Relaxed structures from a DFT study of HBr adsorbed on TiN(111), with a full layer of O in the places of the next N

They can include metastable forms and reference structures, such as a clean host or a free molecule. Learned potentials proposed many of the starting structures, and made any amorphous part.

A slab (BrHN36O24Ti48), relaxed in r2SCAN+rVV10 with the first 48 atoms held:
110
Lattice="10.3475 0 0 -5.1737 8.9612 0 0 0 26" pbc="T T F"
O 1.725 0 5
O 6.898 0 5
O -0.862 1.494 5
O 4.311 1.494 5
O 1.725 2.987 5
O 6.898 2.987 5
O -0.862 4.481 5
O 4.311 4.481 5
O -3.449 5.974 5
O 1.725 5.974 5
O -0.862 7.468 5
O 4.311 7.468 5
Ti 3.449 0 5.95
Ti 8.623 0 5.95
Ti 0.862 1.494 5.95
Ti 6.036 1.494 5.95
Ti -1.725 2.987 5.95
Ti 3.449 2.987 5.95
Ti 0.862 4.481 5.95
Ti 6.036 4.481 5.95
Ti -1.725 5.974 5.95
Ti 3.449 5.974 5.95
Ti -4.311 7.468 5.95
Ti 0.862 7.468 5.95
N 0 0 7.17
N 5.174 0 7.17
N 2.587 1.494 7.17
N 7.761 1.494 7.17
N 0 2.987 7.17
N 5.174 2.987 7.17
N -2.587 4.481 7.17
N 2.587 4.481 7.17
N 0 5.974 7.17
N 5.174 5.974 7.17
N -2.587 7.468 7.17
N 2.587 7.468 7.17
Ti 1.725 0 8.389
Ti 6.898 0 8.389
Ti -0.862 1.494 8.389
Ti 4.311 1.494 8.389
Ti 1.725 2.987 8.389
Ti 6.898 2.987 8.389
Ti -0.862 4.481 8.389
Ti 4.311 4.481 8.389
Ti -3.449 5.974 8.389
Ti 1.725 5.974 8.389
Ti -0.862 7.468 8.389
Ti 4.311 7.468 8.389
N 3.451 0.002 9.61
N 8.624 0.001 9.609
N 0.863 1.495 9.61
N 6.036 1.496 9.609
N -1.724 2.988 9.609
N 3.45 2.989 9.609
N 0.863 4.481 9.609
N 6.037 4.482 9.61
N -1.723 5.976 9.61
N 3.45 5.976 9.609
N -4.309 7.469 9.609
N 0.863 7.469 9.608
Ti 0.002 0 10.819
Ti 5.177 0.001 10.821
Ti 2.589 1.498 10.816
Ti 7.762 1.495 10.819
Ti -0.001 2.989 10.82
Ti 5.173 2.991 10.82
Ti -2.584 4.481 10.816
Ti 2.588 4.484 10.82
Ti 0.003 5.978 10.822
Ti 5.176 5.979 10.819
Ti -2.585 7.47 10.819
Ti 2.586 7.47 10.819
N 1.725 0.002 12.06
N 6.899 0.003 12.058
N -0.86 1.499 12.057
N 4.312 1.496 12.059
N 1.727 2.989 12.059
N 6.9 2.99 12.059
N -0.862 4.482 12.059
N 4.314 4.48 12.058
N -3.449 5.977 12.059
N 1.725 5.976 12.058
N -0.863 7.47 12.059
N 4.316 7.47 12.056
Ti 3.459 0.011 13.302
Ti 8.627 0.015 13.284
Ti 0.868 1.506 13.305
Ti 6.045 1.502 13.305
Ti -1.718 2.999 13.309
Ti 3.456 2.999 13.31
Ti 0.871 4.496 13.305
Ti 6.041 4.493 13.306
Ti -1.715 5.986 13.301
Ti 3.454 5.982 13.282
Ti -4.308 7.48 13.322
Ti 0.869 7.479 13.296
O 0.001 0.001 14.224
O 5.175 0.002 14.228
O 2.587 1.495 14.226
O 7.761 1.496 14.226
O 0 2.988 14.226
O 5.175 2.988 14.226
O -2.587 4.481 14.226
O 2.587 4.481 14.227
O 0.001 5.975 14.228
O 5.176 5.977 14.223
O -2.589 7.469 14.226
O 2.589 7.47 14.239
H 3.17 7.459 16.202
Br 3.966 7.421 17.386

A slab (BrHN36O24Ti48), relaxed in rev-vdW-DF2 with the first 48 atoms held:
110
Lattice="10.362 0 0 -5.181 8.9737 0 0 0 26.0364" pbc="T T F"
O 1.727 0 5.007
O 6.908 0 5.007
O -0.863 1.496 5.007
O 4.317 1.496 5.007
O 1.727 2.991 5.007
O 6.908 2.991 5.007
O -0.863 4.487 5.007
O 4.317 4.487 5.007
O -3.454 5.982 5.007
O 1.727 5.982 5.007
O -0.863 7.479 5.007
O 4.317 7.479 5.007
Ti 3.454 0 5.958
Ti 8.635 0 5.958
Ti 0.863 1.496 5.958
Ti 6.045 1.496 5.958
Ti -1.727 2.991 5.958
Ti 3.454 2.991 5.958
Ti 0.863 4.487 5.958
Ti 6.045 4.487 5.958
Ti -1.727 5.982 5.958
Ti 3.454 5.982 5.958
Ti -4.317 7.479 5.958
Ti 0.863 7.479 5.958
N 0 0 7.18
N 5.181 0 7.18
N 2.591 1.496 7.18
N 7.772 1.496 7.18
N 0 2.991 7.18
N 5.181 2.991 7.18
N -2.591 4.487 7.18
N 2.591 4.487 7.18
N 0 5.982 7.18
N 5.181 5.982 7.18
N -2.591 7.479 7.18
N 2.591 7.479 7.18
Ti 1.727 0 8.401
Ti 6.908 0 8.401
Ti -0.863 1.496 8.401
Ti 4.317 1.496 8.401
Ti 1.727 2.991 8.401
Ti 6.908 2.991 8.401
Ti -0.863 4.487 8.401
Ti 4.317 4.487 8.401
Ti -3.454 5.982 8.401
Ti 1.727 5.982 8.401
Ti -0.863 7.479 8.401
Ti 4.317 7.479 8.401
N 3.456 0.002 9.621
N 8.635 0.002 9.62
N 0.864 1.497 9.621
N 6.046 1.497 9.623
N -1.727 2.994 9.622
N 3.455 2.993 9.623
N 0.864 4.488 9.622
N 6.045 4.489 9.622
N -1.726 5.984 9.622
N 3.454 5.984 9.622
N -4.317 7.48 9.621
N 0.865 7.48 9.623
Ti 0 0.003 10.834
Ti 5.183 0.003 10.834
Ti 2.592 1.497 10.834
Ti 7.775 1.497 10.836
Ti 0.002 2.994 10.834
Ti 5.184 2.995 10.832
Ti -2.591 4.491 10.835
Ti 2.59 4.489 10.835
Ti 0.002 5.984 10.831
Ti 5.182 5.986 10.835
Ti -2.589 7.483 10.834
Ti 2.594 7.482 10.837
N 1.732 0.003 12.07
N 6.907 0.003 12.072
N -0.863 1.499 12.072
N 4.318 1.498 12.074
N 1.73 2.997 12.071
N 6.908 2.994 12.073
N -0.861 4.49 12.073
N 4.319 4.489 12.073
N -3.451 5.982 12.072
N 1.728 5.984 12.073
N -0.863 7.481 12.073
N 4.317 7.48 12.072
Ti 3.457 0.011 13.335
Ti 8.642 0.01 13.311
Ti 0.868 1.508 13.301
Ti 6.054 1.506 13.319
Ti -1.719 2.999 13.321
Ti 3.459 3.002 13.322
Ti 0.869 4.497 13.326
Ti 6.05 4.499 13.326
Ti -1.723 5.995 13.322
Ti 3.462 5.997 13.321
Ti -4.313 7.486 13.298
Ti 0.872 7.489 13.318
O -2.589 7.481 14.25
O 0.001 0.002 14.265
O 5.18 0.001 14.252
O 2.591 1.496 14.25
O 7.773 1.498 14.254
O 0.001 2.993 14.253
O 5.181 2.993 14.252
O -2.59 4.488 14.253
O 2.591 4.488 14.253
O 0 5.984 14.252
O 5.181 5.983 14.254
O 2.591 7.479 14.255
H -4.699 8.935 16.273
Br -3.956 8.889 17.505

A slab (BrHN36O24Ti48), relaxed in vdW-DF2 with the first 48 atoms held:
110
Lattice="10.6041 0 0 -5.3021 9.1834 0 0 0 26.6448" pbc="T T F"
O 1.768 0 5.124
O 7.069 0 5.124
O -0.883 1.531 5.124
O 4.418 1.531 5.124
O 1.768 3.061 5.124
O 7.069 3.061 5.124
O -0.883 4.592 5.124
O 4.418 4.592 5.124
O -3.535 6.122 5.124
O 1.768 6.122 5.124
O -0.883 7.653 5.124
O 4.418 7.653 5.124
Ti 3.534 0 6.098
Ti 8.837 0 6.098
Ti 0.883 1.531 6.098
Ti 6.186 1.531 6.098
Ti -1.768 3.061 6.098
Ti 3.534 3.061 6.098
Ti 0.883 4.592 6.098
Ti 6.186 4.592 6.098
Ti -1.768 6.122 6.098
Ti 3.534 6.122 6.098
Ti -4.418 7.653 6.098
Ti 0.883 7.653 6.098
N 0 0 7.348
N 5.302 0 7.348
N 2.651 1.531 7.348
N 7.953 1.531 7.348
N 0 3.061 7.348
N 5.302 3.061 7.348
N -2.651 4.592 7.348
N 2.651 4.592 7.348
N 0 6.122 7.348
N 5.302 6.122 7.348
N -2.651 7.653 7.348
N 2.651 7.653 7.348
Ti 1.768 0 8.597
Ti 7.069 0 8.597
Ti -0.883 1.531 8.597
Ti 4.418 1.531 8.597
Ti 1.768 3.061 8.597
Ti 7.069 3.061 8.597
Ti -0.883 4.592 8.597
Ti 4.418 4.592 8.597
Ti -3.535 6.122 8.597
Ti 1.768 6.122 8.597
Ti -0.883 7.653 8.597
Ti 4.418 7.653 8.597
N 3.536 0.001 9.833
N 8.836 0.001 9.831
N 0.884 4.592 9.833
N 6.186 4.594 9.832
N 0.884 1.532 9.851
N 6.186 1.532 9.853
N -1.767 3.063 9.852
N 3.536 3.062 9.853
N -1.767 6.124 9.853
N 3.535 6.123 9.852
N -4.418 7.654 9.851
N 0.885 7.653 9.853
Ti 5.274 0.002 11.088
Ti 10.575 0.002 11.087
Ti 2.667 1.506 11.087
Ti 7.97 1.507 11.089
Ti 0.016 3.088 11.092
Ti 5.318 3.091 11.089
Ti 2.622 4.592 11.088
Ti 7.924 4.595 11.09
Ti 0.016 6.098 11.086
Ti 5.317 6.1 11.089
Ti -2.634 7.682 11.09
Ti 2.668 7.681 11.093
N 1.782 0.002 12.348
N 7.081 0.002 12.35
N 1.764 3.075 12.349
N 4.413 7.666 12.349
N 4.413 1.522 12.354
N 9.715 1.521 12.352
N 7.064 3.074 12.351
N -0.87 4.594 12.351
N 4.431 4.593 12.351
N 1.761 6.113 12.353
N 7.065 6.111 12.352
N -0.888 7.665 12.351
Ti 0.885 1.542 13.558
Ti 6.194 1.541 13.572
Ti -1.759 3.067 13.574
Ti 3.54 3.071 13.573
Ti -1.764 6.133 13.572
Ti 3.541 6.135 13.573
Ti -4.415 7.659 13.558
Ti 0.894 7.662 13.573
Ti 3.539 0.011 13.802
Ti 8.843 0.011 13.765
Ti 0.889 4.604 13.788
Ti 6.192 4.602 13.788
O 5.287 0.001 14.569
O 10.593 0.001 14.578
O 2.658 1.52 14.565
O 7.96 1.52 14.567
O 0.01 3.077 14.566
O 5.31 3.077 14.566
O 2.638 4.592 14.567
O 7.941 4.591 14.568
O 0.006 6.112 14.568
O 5.309 6.111 14.569
O -2.642 7.669 14.563
O 2.66 7.668 14.565
H -4.663 9.172 16.692
Br -3.802 9.162 17.848
